Relaxed point defects in Hf2NbC3 (P-3m1)

Each is one defect in a periodic cell, named by the atoms that it adds and removes. Nearby atoms may have rearranged, and its site needn't be the most stable one. Unless it was free, the lattice is the bulk crystal's, which may come from another functional.

O in place of one C atom (C26Hf18Nb9O), relaxed in r2SCAN:
54
Lattice="9.7187 0 0 -4.8593 8.4166 0 4.8593 2.8055 7.9445" pbc="T T T"
Nb 3.25 0.013 0.002
Nb 6.479 0.014 0.001
Nb 1.637 2.808 0.002
Nb 4.863 2.808 0.002
Nb 8.091 2.808 0.002
Nb 0.005 5.614 0.014
Nb 3.251 5.603 0.001
Nb 6.478 5.603 0.002
C 1.619 0.935 1.294
C 4.864 0.937 1.276
C 8.108 0.935 1.294
C 0.005 3.734 1.29
C 3.243 3.744 1.276
C 6.486 3.744 1.276
C -1.623 6.553 1.29
C 1.633 6.554 1.291
C 4.864 6.554 1.294
Hf 3.241 1.871 2.632
Hf 6.486 1.871 2.632
Hf 9.723 1.918 2.585
Hf 1.622 4.679 2.633
Hf 4.864 4.682 2.632
Hf 8.106 4.68 2.633
Hf 0.004 7.482 2.633
Hf 3.204 7.461 2.585
Hf 6.523 7.461 2.585
C 4.864 2.808 3.975
C 8.113 2.791 3.974
C 11.333 2.791 3.974
C 0.004 5.614 3.972
C 3.254 5.631 3.974
C 6.474 5.631 3.974
C 1.644 8.419 3.974
O 4.865 8.42 3.975
C 8.084 8.419 3.974
Hf 3.247 3.742 5.315
Hf 6.482 3.742 5.315
Hf 9.723 3.74 5.316
Hf 1.627 6.55 5.317
Hf 8.101 6.551 5.316
Hf 0.004 9.357 5.315
Hf 4.864 6.503 5.363
Hf 3.204 9.377 5.363
Hf 6.523 9.377 5.363
C 4.864 4.688 6.657
C 8.103 4.678 6.672
C 11.345 4.677 6.672
C 3.249 7.487 6.654
C 6.478 7.487 6.654
C 9.723 7.486 6.672
C 1.633 10.285 6.657
C 4.864 10.283 6.654
C 8.096 10.285 6.658
Nb 4.865 2.809 7.934
